Relaxed structures from a DFT study of CoCp(CO)2 adsorbed on α-cristobalite SiO2(101) with 4.9 single silanols per nm²

They can include metastable forms and reference structures, such as a clean host or a free molecule. Learned potentials proposed many of the starting structures, and made any amorphous part.

A slab (C7CoH21O66Si32), relaxed in r2SCAN+rVV10 with the first 40 atoms held:
127
Lattice="12.8567 0 0 -2.0524 12.6918 0 0 0 29" pbc="T T F"
H 7.08 2.814 5
H 3.353 5.987 5
H -0.375 9.16 5
H 8.755 12.333 5
H 1.73 0.184 5.474
H 10.859 3.357 5.474
H 7.132 6.53 5.474
H 3.405 9.703 5.474
O 5.86 1.102 6.332
O 2.133 4.275 6.332
O 11.262 7.448 6.332
O 7.535 10.621 6.332
Si 6.589 2.542 6.355
Si 2.862 5.715 6.355
Si -0.866 8.888 6.355
Si 8.264 12.061 6.355
Si 2.254 0.294 6.843
O 9.267 0.518 6.773
Si 11.383 3.467 6.843
O 5.539 3.691 6.773
Si 7.656 6.64 6.843
O 1.812 6.864 6.773
Si 3.929 9.813 6.843
O 10.941 10.037 6.773
O 0 2.816 6.898
O 9.129 5.989 6.898
O 5.402 9.162 6.898
O 1.675 12.335 6.898
Si 5.232 0.017 7.345
O 2.383 1.84 7.29
Si 1.505 3.19 7.345
O 11.512 5.013 7.29
Si 10.634 6.363 7.345
O 7.785 8.186 7.29
Si 6.907 9.536 7.345
O 4.058 11.358 7.29
O 7.806 2.577 7.414
O 4.078 5.75 7.414
O 0.351 8.923 7.414
O 9.48 12.096 7.414
Si 9.102 1.718 7.849
Si 10.776 11.24 7.847
O 10.408 2.67 7.865
Si 5.378 4.892 7.855
O 6.681 5.848 7.863
Si 1.648 8.066 7.852
O 2.955 9.016 7.866
O -0.771 12.188 7.867
O 5.289 0.647 8.828
O 1.554 3.801 8.837
O 10.653 6.993 8.832
O 6.948 10.162 8.829
O 8.879 1.13 9.335
O 10.546 10.685 9.347
O 5.188 4.335 9.358
O 1.424 7.52 9.357
O 1.855 11.614 10.223
Si 4.653 0.362 10.277
O 0.119 2.116 10.251
Si 0.924 3.521 10.293
O 9.28 5.285 10.272
Si 10.033 6.715 10.294
O 5.533 8.472 10.265
Si 6.322 9.886 10.284
O 3.606 1.537 10.624
O -0.098 4.723 10.635
O 5.295 11.075 10.647
O 9.004 7.9 10.676
Si 9.419 1.303 10.85
Si 5.689 4.501 10.893
Si 1.949 7.669 10.88
Si 11.09 10.847 10.858
O 10.89 0.654 10.982
O 3.427 7.05 11.015
O -0.292 10.2 10.97
O 7.169 3.886 11.073
Si 12.406 1.071 11.349
O 9.55 2.858 11.256
O 5.785 6.055 11.336
Si 1.23 10.613 11.328
O -1.644 12.391 11.325
O 5.813 0.377 11.405
O 2.082 3.512 11.418
Si 8.711 4.236 11.378
O 11.226 6.736 11.39
Si 4.955 7.435 11.374
O 2.046 9.215 11.361
O 7.494 9.896 11.396
O 8.405 0.518 11.835
Si 3.414 2.659 11.784
O 4.661 3.687 11.832
Si -0.331 5.851 11.768
Si 8.816 9.056 11.797
O 10.102 10.037 11.848
Si 5.083 12.213 11.774
O 0.942 6.852 11.851
O 1.347 11.428 12.732
O 12.528 1.814 12.791
O 8.849 4.872 12.863
O 5.142 8.065 12.861
H 4.967 9.004 13.001
H -0.813 8.671 13.131
H 3.275 0.962 13.19
O 3.243 1.926 13.218
H 9.741 5.011 13.203
O -0.658 5.147 13.197
O 4.88 11.411 13.177
H -0.362 4.235 13.305
O 8.684 8.446 13.292
H -0.046 1.286 13.546
H 7.957 7.837 13.45
H 0.935 11.012 13.518
H 4.326 11.802 13.857
C -0.633 8.617 14.194
H 1.507 8.038 14.351
C 0.575 8.287 14.835
O -1.472 12.615 14.917
H 10.237 9.196 15.026
C -0.887 11.642 15.126
C 11.258 8.902 15.215
Co -0.018 10.198 15.422
C 1.46 10.989 15.803
O 2.462 11.512 16.021
C 0.353 8.344 16.259
C -0.996 8.692 16.491
H 1.101 8.156 17.014
H 11.385 8.816 17.45

A slab (C7CoH21O66Si32), relaxed in r2SCAN+rVV10 with the first 40 atoms held:
127
Lattice="12.8567 0 0 -2.0524 12.6918 0 0 0 29" pbc="T T F"
H 7.08 2.814 5
H 3.353 5.987 5
H -0.375 9.16 5
H 8.755 12.333 5
H 1.73 0.184 5.474
H 10.859 3.357 5.474
H 7.132 6.53 5.474
H 3.405 9.703 5.474
O 5.86 1.102 6.332
O 2.133 4.275 6.332
O 11.262 7.448 6.332
O 7.535 10.621 6.332
Si 6.589 2.542 6.355
Si 2.862 5.715 6.355
Si -0.866 8.888 6.355
Si 8.264 12.061 6.355
Si 2.254 0.294 6.843
O 9.267 0.518 6.773
Si 11.383 3.467 6.843
O 5.539 3.691 6.773
Si 7.656 6.64 6.843
O 1.812 6.864 6.773
Si 3.929 9.813 6.843
O 10.941 10.037 6.773
O 0 2.816 6.898
O 9.129 5.989 6.898
O 5.402 9.162 6.898
O 1.675 12.335 6.898
Si 5.232 0.017 7.345
O 2.383 1.84 7.29
Si 1.505 3.19 7.345
O 11.512 5.013 7.29
Si 10.634 6.363 7.345
O 7.785 8.186 7.29
Si 6.907 9.536 7.345
O 4.058 11.358 7.29
O 7.806 2.577 7.414
O 4.078 5.75 7.414
O 0.351 8.923 7.414
O 9.48 12.096 7.414
Si 1.646 8.065 7.847
Si 9.105 1.718 7.855
O 10.407 2.673 7.864
Si 5.375 4.892 7.853
O 6.681 5.844 7.866
O 2.954 9.013 7.867
Si 10.782 11.24 7.851
O -0.773 12.196 7.862
O 5.274 0.656 8.822
O 1.545 3.833 8.822
O 10.635 6.986 8.836
O 6.948 10.156 8.834
O 1.397 7.496 9.338
O 8.913 1.141 9.352
O 5.159 4.334 9.355
O 10.613 10.674 9.352
O 0.081 2.148 10.201
O 5.526 8.46 10.239
O 1.82 11.621 10.217
Si 4.622 0.364 10.261
Si 0.874 3.558 10.257
O 9.227 5.325 10.305
Si 10.005 6.747 10.303
Si 6.305 9.884 10.286
O 3.57 1.542 10.602
O -0.14 4.758 10.611
O 5.271 11.08 10.621
O 9.001 7.952 10.674
Si 9.396 1.333 10.888
Si 5.648 4.497 10.89
Si 1.93 7.661 10.853
Si -1.753 10.887 10.882
O 3.399 7.005 10.975
O 10.877 0.732 11.107
O 7.122 3.881 11.076
O -0.28 10.271 11.119
O 9.497 2.893 11.286
O 5.737 6.046 11.35
Si 4.916 7.44 11.336
O 2.076 9.21 11.284
O -1.631 12.454 11.264
O 5.781 0.396 11.387
Si 12.418 1.123 11.351
O 2.035 3.545 11.387
Si 8.655 4.268 11.398
O 11.197 6.754 11.398
O 7.45 9.895 11.423
Si 1.272 10.61 11.368
Si 3.347 2.667 11.742
O 8.366 0.52 11.835
O 4.616 3.67 11.831
Si -0.356 5.876 11.763
O 0.927 6.865 11.846
Si 8.809 9.096 11.817
O 10.054 10.126 11.83
Si 5.043 12.214 11.756
O 5.035 8.23 12.75
O -0.234 1.847 12.803
O 1.503 11.317 12.821
O 8.734 4.9 12.889
H 2.976 5.52 13.073
H 0.655 1.78 13.177
O 3.024 1.944 13.166
H 9.601 5.116 13.249
O -0.636 5.157 13.193
H 2.405 11.27 13.169
O 4.682 11.508 13.177
H 3.309 1.027 13.262
H -0.449 4.213 13.252
O 8.741 8.489 13.307
H 5.061 10.636 13.34
H 4.706 7.755 13.543
H 8.075 7.84 13.549
C 3.018 5.424 14.146
H 4.752 4.065 14.482
H 1.367 6.749 14.83
C 3.949 4.653 14.896
C 2.167 6.068 15.077
O 6.971 6.843 15.263
C 5.829 6.746 15.364
Co 4.12 6.62 15.459
C 3.883 8.294 15.77
O 3.728 9.419 15.951
C 3.625 4.768 16.293
C 2.533 5.644 16.405
H 4.155 4.293 17.103
H 2.065 5.972 17.32

A slab (C7CoH21O66Si32), relaxed in r2SCAN+rVV10 with the first 40 atoms held:
127
Lattice="12.8567 0 0 -2.0524 12.6918 0 0 0 29" pbc="T T F"
H 7.08 2.814 5
H 3.353 5.987 5
H -0.375 9.16 5
H 8.755 12.333 5
H 1.73 0.184 5.474
H 10.859 3.357 5.474
H 7.132 6.53 5.474
H 3.405 9.703 5.474
O 5.86 1.102 6.332
O 2.133 4.275 6.332
O 11.262 7.448 6.332
O 7.535 10.621 6.332
Si 6.589 2.542 6.355
Si 2.862 5.715 6.355
Si -0.866 8.888 6.355
Si 8.264 12.061 6.355
Si 2.254 0.294 6.843
O 9.267 0.518 6.773
Si 11.383 3.467 6.843
O 5.539 3.691 6.773
Si 7.656 6.64 6.843
O 1.812 6.864 6.773
Si 3.929 9.813 6.843
O 10.941 10.037 6.773
O 0 2.816 6.898
O 9.129 5.989 6.898
O 5.402 9.162 6.898
O 1.675 12.335 6.898
Si 5.232 0.017 7.345
O 2.383 1.84 7.29
Si 1.505 3.19 7.345
O 11.512 5.013 7.29
Si 10.634 6.363 7.345
O 7.785 8.186 7.29
Si 6.907 9.536 7.345
O 4.058 11.358 7.29
O 7.806 2.577 7.414
O 4.078 5.75 7.414
O 0.351 8.923 7.414
O 9.48 12.096 7.414
Si 10.776 11.239 7.848
Si 9.107 1.719 7.852
O 10.408 2.676 7.863
Si 5.375 4.892 7.851
O 6.681 5.843 7.866
Si 1.649 8.067 7.851
O 2.956 9.016 7.866
O -0.772 12.188 7.864
O 5.282 0.635 8.834
O 1.555 3.835 8.82
O 10.649 6.981 8.839
O 6.939 10.159 8.831
O 8.929 1.141 9.348
O 5.15 4.327 9.349
O 10.546 10.675 9.34
O 1.433 7.513 9.356
O 0.136 2.113 10.195
Si 4.655 0.356 10.29
Si 0.898 3.539 10.257
O 9.22 5.328 10.296
Si 10.015 6.738 10.302
O 5.553 8.46 10.274
Si 6.313 9.895 10.29
O 1.825 11.627 10.254
O 3.607 1.541 10.622
O -0.139 4.723 10.611
O 5.277 11.081 10.639
O 9.022 7.952 10.671
Si 11.097 10.852 10.85
Si 9.424 1.341 10.879
Si 5.658 4.48 10.876
Si 1.939 7.672 10.884
O 7.131 3.852 11.037
O 3.416 7.041 11.046
O -0.291 10.198 10.961
O 10.906 0.737 11.093
Si 12.453 1.095 11.344
O 9.528 2.905 11.27
O 5.756 6.029 11.335
O -1.617 12.411 11.262
O 5.811 0.379 11.416
O 2.06 3.548 11.384
Si 8.653 4.259 11.379
O 11.197 6.711 11.411
Si 4.953 7.432 11.368
O 2.05 9.213 11.357
O 7.481 9.922 11.403
Si 1.221 10.603 11.352
O 8.393 0.544 11.827
Si 3.369 2.667 11.756
O 4.637 3.67 11.838
Si -0.344 5.844 11.761
O 0.93 6.842 11.843
Si 8.816 9.097 11.807
O 10.092 10.084 11.846
Si 5.086 12.215 11.789
O -0.195 1.822 12.793
O 5.149 8.181 12.803
O 1.329 11.37 12.782
O 8.689 4.882 12.875
H 2.856 5.482 13.083
H 0.702 1.776 13.153
O 3.02 1.954 13.177
H -0.514 4.149 13.199
O -0.573 5.113 13.197
H 9.521 5.227 13.215
O 4.881 11.518 13.234
H 3.357 1.057 13.3
O 8.661 8.465 13.288
H 5.09 10.579 13.29
H 7.795 8.11 13.508
H 4.675 7.806 13.574
H 1.474 10.819 13.559
C 3.076 5.402 14.136
H 5.282 5.118 14.206
C 4.341 5.22 14.723
O 1.822 9.232 14.733
H 1.05 5.657 15.046
C 2.495 8.33 14.989
C 2.107 5.498 15.196
Co 3.492 7.006 15.408
C 4.735 8.003 16.056
C 4.159 5.206 16.151
C 2.774 5.336 16.438
O 5.566 8.669 16.486
H 4.949 5.106 16.878
H 2.322 5.353 17.416

A slab (C7CoH21O66Si32), relaxed in r2SCAN+rVV10 with the first 40 atoms held:
127
Lattice="12.8567 0 0 -2.0524 12.6918 0 0 0 29" pbc="T T F"
H 7.08 2.814 5
H 3.353 5.987 5
H -0.375 9.16 5
H 8.755 12.333 5
H 1.73 0.184 5.474
H 10.859 3.357 5.474
H 7.132 6.53 5.474
H 3.405 9.703 5.474
O 5.86 1.102 6.332
O 2.133 4.275 6.332
O 11.262 7.448 6.332
O 7.535 10.621 6.332
Si 6.589 2.542 6.355
Si 2.862 5.715 6.355
Si -0.866 8.888 6.355
Si 8.264 12.061 6.355
Si 2.254 0.294 6.843
O 9.267 0.518 6.773
Si 11.383 3.467 6.843
O 5.539 3.691 6.773
Si 7.656 6.64 6.843
O 1.812 6.864 6.773
Si 3.929 9.813 6.843
O 10.941 10.037 6.773
O 0 2.816 6.898
O 9.129 5.989 6.898
O 5.402 9.162 6.898
O 1.675 12.335 6.898
Si 5.232 0.017 7.345
O 2.383 1.84 7.29
Si 1.505 3.19 7.345
O 11.512 5.013 7.29
Si 10.634 6.363 7.345
O 7.785 8.186 7.29
Si 6.907 9.536 7.345
O 4.058 11.358 7.29
O 7.806 2.577 7.414
O 4.078 5.75 7.414
O 0.351 8.923 7.414
O 9.48 12.096 7.414
Si 9.102 1.72 7.848
O 10.41 2.67 7.864
Si 5.379 4.892 7.852
O 6.68 5.849 7.862
Si 1.648 8.065 7.852
O 2.954 9.016 7.866
Si 10.778 11.24 7.852
O -0.772 12.188 7.866
O 5.266 0.64 8.831
O 1.554 3.808 8.834
O 10.684 7.008 8.821
O 6.919 10.157 8.837
O 8.874 1.155 9.341
O 5.2 4.313 9.348
O 1.425 7.499 9.349
O 10.56 10.689 9.357
O 9.262 5.288 10.195
Si 4.638 0.376 10.289
O 0.148 2.107 10.253
Si 0.926 3.528 10.289
Si 10.026 6.713 10.257
O 5.493 8.501 10.296
Si 6.284 9.914 10.301
O 1.822 11.634 10.27
O 3.602 1.564 10.635
O -0.121 4.714 10.622
O 8.99 7.898 10.61
O 5.288 11.125 10.671
Si 9.422 1.336 10.851
Si 5.695 4.513 10.878
Si 1.931 7.655 10.878
Si 11.067 10.845 10.885
O 10.891 0.684 10.969
O 3.403 7.028 11.044
O -0.312 10.213 11.044
O 7.178 3.909 11.093
O 9.565 2.894 11.262
Si 8.724 4.27 11.344
O 5.8 6.077 11.268
O 2.028 9.204 11.332
O 5.803 0.403 11.404
Si 12.405 1.085 11.356
O 2.082 3.552 11.415
O 11.188 6.72 11.385
Si 4.928 7.432 11.381
O 7.47 9.894 11.404
Si 1.224 10.606 11.364
O -1.678 12.385 11.362
O 8.414 0.568 11.845
Si 3.41 2.695 11.787
O 4.665 3.716 11.827
Si -0.36 5.841 11.756
O 0.907 6.846 11.84
Si 8.78 9.02 11.757
O 10.059 10.013 11.844
Si 5.087 12.271 11.808
O 12.516 1.851 12.787
O 8.933 4.997 12.793
O 1.422 11.357 12.798
O 4.976 8.054 12.877
H -0.861 8.677 13.082
O 3.199 1.993 13.229
H 9.828 4.945 13.156
O -0.705 5.125 13.177
H 8.627 7.33 13.205
O 8.531 8.291 13.191
H 5.819 8.366 13.22
H 3.427 1.059 13.287
H -0.377 4.224 13.293
O 4.939 11.643 13.29
H 4.087 11.257 13.51
H -0.1 1.317 13.553
H 0.963 10.969 13.572
C -0.691 8.592 14.144
H 1.476 8.12 14.304
C 0.528 8.306 14.784
O -1.675 12.53 14.806
H 10.138 9.036 14.974
C -1.075 11.574 15.044
C 11.171 8.788 15.164
Co -0.182 10.166 15.424
C 1.17 11.039 16.029
C 0.289 8.316 16.205
C -1.085 8.575 16.435
O 2.077 11.62 16.43
H 1.039 8.151 16.963
H 11.284 8.643 17.393

A slab (H16O64Si32), relaxed in r2SCAN+rVV10 with the first 40 atoms held:
112
Lattice="12.8567 0 0 -2.0524 12.6918 0 0 0 25" pbc="T T F"
H 7.08 2.814 5
H 3.353 5.987 5
H -0.375 9.16 5
H 8.755 12.333 5
H 1.73 0.184 5.474
H 10.859 3.357 5.474
H 7.132 6.53 5.474
H 3.405 9.703 5.474
O 5.86 1.102 6.332
O 2.133 4.275 6.332
O 11.262 7.448 6.332
O 7.535 10.621 6.332
Si 6.589 2.542 6.355
Si 2.862 5.715 6.355
Si -0.866 8.888 6.355
Si 8.264 12.061 6.355
Si 2.254 0.294 6.843
O 9.267 0.518 6.773
Si 11.383 3.467 6.843
O 5.539 3.691 6.773
Si 7.656 6.64 6.843
O 1.812 6.864 6.773
Si 3.929 9.813 6.843
O 10.941 10.037 6.773
O 0 2.816 6.898
O 9.129 5.989 6.898
O 5.402 9.162 6.898
O 1.675 12.335 6.898
Si 5.232 0.017 7.345
O 2.383 1.84 7.29
Si 1.505 3.19 7.345
O 11.512 5.013 7.29
Si 10.634 6.363 7.345
O 7.785 8.186 7.29
Si 6.907 9.536 7.345
O 4.058 11.358 7.29
O 7.806 2.577 7.414
O 4.078 5.75 7.414
O 0.351 8.923 7.414
O 9.48 12.096 7.414
Si 9.108 1.719 7.849
Si 10.777 11.239 7.845
O 10.408 2.676 7.863
Si 5.376 4.892 7.856
O 6.68 5.846 7.864
Si 1.648 8.065 7.852
O 2.953 9.018 7.865
O -0.773 12.189 7.865
O 5.272 0.623 8.842
O 1.548 3.841 8.818
O 10.642 7.005 8.826
O 6.937 10.161 8.831
O 8.939 1.136 9.346
O 10.547 10.663 9.333
O 5.178 4.33 9.358
O 1.424 7.511 9.354
O 0.134 2.134 10.207
Si 4.639 0.37 10.301
Si 0.891 3.564 10.259
O 9.21 5.352 10.269
Si 10 6.765 10.285
O 5.483 8.51 10.277
Si 6.294 9.913 10.284
O 1.793 11.65 10.295
O 3.622 1.578 10.635
O -0.147 4.746 10.611
O 8.995 7.973 10.649
O 5.276 11.127 10.616
Si 11.084 10.852 10.845
Si 9.448 1.366 10.867
Si 5.674 4.515 10.892
Si 1.933 7.659 10.883
O 3.411 7.039 11.031
O -0.313 10.178 10.985
O 10.918 0.746 11.108
O 7.146 3.89 11.089
O 9.55 2.93 11.232
O -1.605 12.413 11.232
Si 12.471 1.1 11.348
O 5.78 6.073 11.308
O 2.046 9.211 11.346
O 5.799 0.371 11.431
O 2.055 3.576 11.383
Si 8.682 4.288 11.377
O 11.187 6.761 11.382
Si 4.937 7.445 11.376
O 7.452 9.927 11.408
Si 1.201 10.588 11.359
O 8.407 0.587 11.832
Si 3.372 2.718 11.758
O 4.64 3.714 11.847
Si -0.374 5.873 11.754
O 0.913 6.851 11.842
Si 8.795 9.104 11.799
O 10.055 10.116 11.841
Si 5.108 12.253 11.764
O -0.16 1.786 12.81
O 1.318 11.334 12.807
O 8.814 4.911 12.867
O 5.142 8.05 12.869
H 4.944 8.98 13.027
H 0.75 1.768 13.14
O 3.009 2.004 13.18
H 9.701 5.093 13.198
O -0.719 5.158 13.173
O 4.968 11.484 13.195
H 3.409 1.143 13.342
H -0.426 4.248 13.293
O 8.674 8.473 13.28
H 7.953 7.859 13.443
H 1.216 10.796 13.595
H 5.559 11.764 13.897

The free adsorbate (C7CoH5O2), relaxed in r2SCAN+rVV10:
15
C7CoH5O2
Co 0.179 0.674 0.013
C -0.417 -0.905 -1.226
C 0.781 -1.231 -0.563
C 0.539 -1.183 0.858
C -0.811 -0.835 1.07
C -1.394 -0.62 -0.217
H -0.566 -0.842 -2.291
H 1.726 -1.461 -1.029
H 1.275 -1.372 1.623
H -1.303 -0.714 2.02
H -2.41 -0.307 -0.401
C 1.657 1.492 0.308
O 2.65 2.038 0.506
C -0.668 2.141 -0.247
O -1.239 3.124 -0.424
